Relaxed structures: R-3m Ti8C5(0001) on P21/c La2Si2O7(001)

3 cells of Ti8C5(0001) on 2 of La2Si2O7(001), with [01-10] along [110]; the film is strained by +2.4% and −4.7% in the plane and +0.5% along its normal. The learned potential PET-MAD placed the film on the substrate, for up to three pairs of terminations. DFT then relaxed up to 6 Å on each side of the interface, with the rest of the substrate held and the rest of the film rigid, and the same atoms of each slab alone.

The strained slab of R-3m Ti8C5(0001) alone (45 C and 72 Ti atoms), relaxed in r2SCAN+rVV10:
117
Lattice="5.4243 8.7458 0 -5.4243 8.7458 0 0 0 26.88" pbc="T T F"
Ti 0.103 2.82 6.726
Ti 0.103 8.651 6.726
Ti 0.103 14.481 6.726
Ti -2.587 4.301 6.768
Ti 0.074 5.736 6.761
Ti -2.587 7.17 6.768
Ti 2.837 7.216 6.768
Ti -5.35 8.651 6.761
Ti -2.587 10.132 6.768
Ti 2.837 10.085 6.768
Ti 0.075 11.566 6.761
Ti -2.588 13 6.768
C 1.027 4.285 7.85
C -4.398 7.2 7.85
C 1.027 7.186 7.85
C -4.398 10.101 7.85
C 1.027 10.116 7.85
C 1.027 13.016 7.85
C -1.694 2.82 7.862
C -1.71 5.735 7.919
C -1.694 8.651 7.862
C 3.714 8.651 7.918
C -1.71 11.566 7.918
C -1.694 14.481 7.862
Ti 1.94 5.736 9.044
Ti -3.484 8.651 9.044
Ti 1.94 11.566 9.044
Ti -0.747 1.387 9.085
Ti -0.746 4.254 9.085
Ti -0.747 7.217 9.085
Ti 1.859 8.65 9.108
Ti -0.746 10.085 9.085
Ti -3.565 11.566 9.108
Ti -0.747 13.047 9.085
Ti 1.859 14.481 9.108
Ti -0.746 15.915 9.085
C 0.097 2.82 10.382
C 0.097 8.651 10.382
C 0.097 14.482 10.382
Ti -1.675 2.822 11.652
Ti 0.947 4.255 11.68
Ti -1.75 5.734 11.7
Ti 0.939 7.214 11.679
Ti 3.675 8.65 11.7
Ti -1.675 8.652 11.652
Ti -4.486 10.129 11.679
Ti 0.947 10.086 11.68
Ti -1.75 11.565 11.7
Ti 0.939 13.044 11.679
Ti -1.675 14.483 11.652
Ti 0.947 15.916 11.68
C -0.827 1.361 12.861
C -0.827 4.276 12.863
C -3.539 5.735 12.862
C 1.885 5.735 12.864
C -0.827 7.191 12.861
C -3.539 8.65 12.864
C 1.885 8.65 12.862
C -0.827 10.106 12.863
C -3.539 11.565 12.862
C 1.885 11.566 12.864
C -0.827 13.022 12.861
C -0.827 15.937 12.863
Ti 0.098 2.818 14.024
Ti -2.596 4.302 14.045
Ti -2.591 7.173 14.044
Ti 2.828 7.218 14.045
Ti 0.098 8.649 14.024
Ti -2.596 10.133 14.045
Ti 2.833 10.088 14.044
Ti -2.591 13.003 14.044
Ti 0.098 14.479 14.024
Ti 0.022 5.73 14.069
Ti 0.022 11.56 14.069
Ti 0.022 17.391 14.069
C -1.747 5.735 15.344
C 3.677 8.65 15.344
C -1.747 11.566 15.344
Ti -0.9 4.297 16.645
Ti -3.526 5.735 16.604
Ti 1.82 5.736 16.626
Ti -0.897 7.176 16.646
Ti -3.604 8.652 16.626
Ti 1.899 8.65 16.604
Ti -0.899 10.128 16.645
Ti 4.527 10.091 16.646
Ti -3.526 11.565 16.604
Ti 1.82 11.567 16.626
Ti -0.897 13.007 16.646
Ti -0.9 15.958 16.645
C 0.018 5.734 17.844
C -2.682 7.186 17.806
C 2.742 7.198 17.808
C -2.682 10.114 17.808
C 2.743 10.101 17.806
C 0.018 11.565 17.844
C -2.682 13.016 17.806
C 2.742 13.029 17.808
C 0.018 17.395 17.844
C 0.034 2.818 17.868
C 0.034 8.649 17.868
C 0.034 14.479 17.868
Ti 0.995 4.328 19.005
Ti -1.783 5.735 18.958
Ti 3.552 5.735 19.01
Ti 0.995 7.138 19.009
Ti -4.429 7.244 19.005
Ti -1.872 8.65 19.01
Ti 3.642 8.65 18.958
Ti -4.429 10.054 19.009
Ti 0.995 10.159 19.005
Ti -1.783 11.566 18.958
Ti 3.552 11.565 19.01
Ti 0.995 12.969 19.009
C 1.893 5.73 20.154
C -3.531 8.645 20.154
C 1.893 11.561 20.154
